Relaxed crystal structures

Ba3AgCrN3 (P63/m), relaxed in r2SCAN:
{"group": "P6_3/m", "cell": {"a": 9.073, "c": 5.282}, "sites": [["Ba", "6h", 0.3716, 0.0544, 0.25], ["Cr", "2c", "1/3", "2/3", 0.25], ["N", "6h", 0.1483, 0.6729, 0.25], ["Ag", "2b", 0, 0, 0]]}

La11Cr4ThN20 (P422), relaxed in r2SCAN:
{"group": "P422", "cell": {"a": 6.837, "c": 11.285}, "sites": [["Th", "1a", 0, 0, 0], ["La", "1b", 0, 0, 0.5], ["La", "1c", 0.5, 0.5, 0], ["La", "1d", 0.5, 0.5, 0.5], ["La", "8p", 0.6728, 0.1747, 0.7506], ["Cr", "2e", 0.5, 0, 0], ["Cr", "2f", 0.5, 0, 0.5], ["N", "2g", 0, 0, 0.2299], ["N", "2h", 0.5, 0.5, 0.2475], ["N", "8p", 0.1401, 0.6455, 0.9083], ["N", "8p", 0.1401, 0.6439, 0.5933]]}

Ac11Cr4ThN20 (P4), relaxed in r2SCAN:
{"group": "P4", "cell": {"a": 7.122, "c": 11.514}, "sites": [["Ac", "1a", 0, 0, 0], ["Ac", "1a", 0, 0, 0.5048], ["Ac", "1b", 0.5, 0.5, 0.0136], ["Ac", "4d", 0.1773, 0.3215, 0.7528], ["Ac", "4d", 0.1762, 0.6781, 0.2542], ["Cr", "2c", 0, 0.5, 0.0032], ["Cr", "2c", 0, 0.5, 0.5055], ["Th", "1b", 0.5, 0.5, 0.4997], ["N", "1a", 0, 0, 0.28], ["N", "1a", 0, 0, 0.7747], ["N", "1b", 0.5, 0.5, 0.2349], ["N", "1b", 0.5, 0.5, 0.6953], ["N", "4d", 0.1235, 0.3506, 0.0952], ["N", "4d", 0.1104, 0.6586, 0.5961], ["N", "4d", 0.1518, 0.6213, 0.911], ["N", "4d", 0.167, 0.3916, 0.4159]]}

La11Cr4ThN20 (P4), relaxed in r2SCAN:
{"group": "P4", "cell": {"a": 6.862, "c": 11.315}, "sites": [["La", "1a", 0, 0, 0], ["La", "1a", 0, 0, 0.5025], ["La", "1b", 0.5, 0.5, 0.0162], ["La", "4d", 0.1745, 0.3232, 0.7566], ["La", "4d", 0.1747, 0.6766, 0.2556], ["Cr", "2c", 0, 0.5, 0.0058], ["Cr", "2c", 0, 0.5, 0.507], ["Th", "1b", 0.5, 0.5, 0.5082], ["N", "1a", 0, 0, 0.2856], ["N", "1a", 0, 0, 0.7806], ["N", "1b", 0.5, 0.5, 0.2345], ["N", "1b", 0.5, 0.5, 0.7112], ["N", "4d", 0.1257, 0.3453, 0.0997], ["N", "4d", 0.1227, 0.6575, 0.5995], ["N", "4d", 0.1563, 0.6241, 0.9119], ["N", "4d", 0.1652, 0.3827, 0.4149]]}

La11Cr4HfN20 (P4), relaxed in r2SCAN:
{"group": "P4", "cell": {"a": 6.933, "c": 11.163}, "sites": [["La", "1a", 0, 0, 0], ["La", "1a", 0, 0, 0.5093], ["La", "1b", 0.5, 0.5, 0.0143], ["La", "4d", 0.1842, 0.3183, 0.7506], ["La", "4d", 0.1811, 0.6809, 0.2558], ["Cr", "2c", 0, 0.5, 0.0039], ["Cr", "2c", 0, 0.5, 0.5089], ["Hf", "1b", 0.5, 0.5, 0.4835], ["N", "1a", 0, 0, 0.2921], ["N", "1a", 0, 0, 0.7873], ["N", "1b", 0.5, 0.5, 0.2241], ["N", "1b", 0.5, 0.5, 0.6653], ["N", "4d", 0.1161, 0.3411, 0.1], ["N", "4d", 0.0828, 0.6762, 0.6027], ["N", "4d", 0.1631, 0.6127, 0.9092], ["N", "4d", 0.1927, 0.4157, 0.4193]]}

La3Y8Cr4ThN20 (P422), relaxed in r2SCAN:
{"group": "P422", "cell": {"a": 6.606, "c": 10.828}, "sites": [["La", "1a", 0, 0, 0], ["La", "1b", 0, 0, 0.5], ["La", "1c", 0.5, 0.5, 0], ["Y", "8p", 0.1758, 0.3224, 0.7504], ["Cr", "2e", 0.5, 0, 0], ["Cr", "2f", 0.5, 0, 0.5], ["Th", "1d", 0.5, 0.5, 0.5], ["N", "2g", 0, 0, 0.2523], ["N", "2h", 0.5, 0.5, 0.2603], ["N", "8p", 0.145, 0.3574, 0.1002], ["N", "8p", 0.1491, 0.3592, 0.4015]]}

La8Ac3Cr4ThN20 (P4), relaxed in r2SCAN:
{"group": "P4", "cell": {"a": 6.903, "c": 11.334}, "sites": [["Ac", "1a", 0, 0, 0], ["Ac", "1a", 0, 0, 0.4995], ["Ac", "1b", 0.5, 0.5, 0.0069], ["La", "4d", 0.1731, 0.3238, 0.7495], ["La", "4d", 0.1747, 0.6748, 0.2511], ["Cr", "2c", 0, 0.5, -0.0003], ["Cr", "2c", 0, 0.5, 0.5007], ["Th", "1b", 0.5, 0.5, 0.5059], ["N", "1a", 0, 0, 0.2592], ["N", "1a", 0, 0, 0.7537], ["N", "1b", 0.5, 0.5, 0.2468], ["N", "1b", 0.5, 0.5, 0.7124], ["N", "4d", 0.1354, 0.3563, 0.0937], ["N", "4d", 0.1359, 0.645, 0.5931], ["N", "4d", 0.1467, 0.6332, 0.9051], ["N", "4d", 0.1539, 0.3707, 0.4088]]}

La11Cr4ThN20 (P4), relaxed in PBEsol:
{"group": "P4", "cell": {"a": 6.759, "c": 11.262}, "sites": [["La", "1a", 0, 0, 0], ["La", "1a", 0, 0, 0.5022], ["La", "1b", 0.5, 0.5, 0.017], ["La", "4d", 0.1719, 0.3264, 0.7569], ["La", "4d", 0.1717, 0.6737, 0.2562], ["Cr", "2c", 0, 0.5, 0.0063], ["Cr", "2c", 0, 0.5, 0.507], ["Th", "1b", 0.5, 0.5, 0.5102], ["N", "1a", 0, 0, 0.2825], ["N", "1a", 0, 0, 0.7763], ["N", "1b", 0.5, 0.5, 0.2395], ["N", "1b", 0.5, 0.5, 0.716], ["N", "4d", 0.1319, 0.3467, 0.1004], ["N", "4d", 0.1315, 0.6545, 0.5999], ["N", "4d", 0.1548, 0.6305, 0.9122], ["N", "4d", 0.1626, 0.3749, 0.4147]]}

La11Cr4ThN20 (C2), relaxed in r2SCAN:
{"group": "C2", "cell": {"a": 9.713, "b": 9.716, "c": 11.278, "beta": 90.01}, "sites": [["La", "2a", 0, 0, 0], ["La", "2a", 0, 0.3503, 0], ["La", "2b", 0, 0.4997, 0.5], ["La", "4c", 0.1752, 0.1773, 0.5004], ["La", "4c", 0.175, 0.6749, 0.0008], ["La", "4c", 0.2489, 0.426, 0.7565], ["La", "4c", 0.2495, 0.4233, 0.2536], ["Cr", "4c", 0.0005, 0.6767, 0.7494], ["Cr", "4c", 0.0005, 0.1733, 0.2511], ["Th", "2b", 0, 0.8558, 0.5], ["N", "4c", 0.0089, 0.3143, 0.6551], ["N", "4c", 0.0132, 0.0315, 0.3463], ["N", "4c", 0.0134, 0.5349, 0.1586], ["N", "4c", 0.0141, 0.8156, 0.844], ["N", "4c", 0.1372, 0.6936, 0.3478], ["N", "4c", 0.14, 0.185, 0.1569], ["N", "4c", 0.1401, 0.6656, 0.6545], ["N", "4c", 0.1409, 0.1616, 0.8408], ["N", "4c", 0.2401, 0.9251, 0.5214], ["N", "4c", 0.249, 0.4244, 0.9777]]}

La11Cr4ThN20 (Cm), relaxed in r2SCAN:
{"group": "Cm", "cell": {"a": 9.699, "b": 9.695, "c": 11.269, "beta": 90.02}, "sites": [["La", "2a", 0, 0, 0], ["La", "2a", 0.151, 0, 0.5002], ["La", "2a", 0.4994, 0, 0.5001], ["La", "4b", 0.0754, 0.2496, 0.2485], ["La", "4b", 0.0759, 0.2495, 0.7446], ["La", "4b", 0.323, 0.1744, 0], ["La", "4b", 0.3255, 0.326, 0.5002], ["Cr", "2a", 0.3266, 0, 0.2495], ["Cr", "2a", 0.327, 0, 0.7516], ["Cr", "2a", 0.8233, 0, 0.7511], ["Cr", "2a", 0.8239, 0, 0.25], ["Th", "2a", 0.6454, 0, 0.0002], ["N", "2a", 0.1851, 0, 0.156], ["N", "2a", 0.1852, 0, 0.845], ["N", "2a", 0.4692, 0, 0.1551], ["N", "2a", 0.47, 0, 0.8467], ["N", "2a", 0.6835, 0, 0.3441], ["N", "2a", 0.6838, 0, 0.6566], ["N", "2a", 0.9662, 0, 0.6598], ["N", "2a", 0.9668, 0, 0.342], ["N", "4b", 0.0751, 0.2596, 0.0067], ["N", "4b", 0.0758, 0.249, 0.5071], ["N", "4b", 0.3195, 0.3602, 0.847], ["N", "4b", 0.3212, 0.3604, 0.1545], ["N", "4b", 0.3269, 0.1411, 0.6589], ["N", "4b", 0.3265, 0.1416, 0.3423]]}
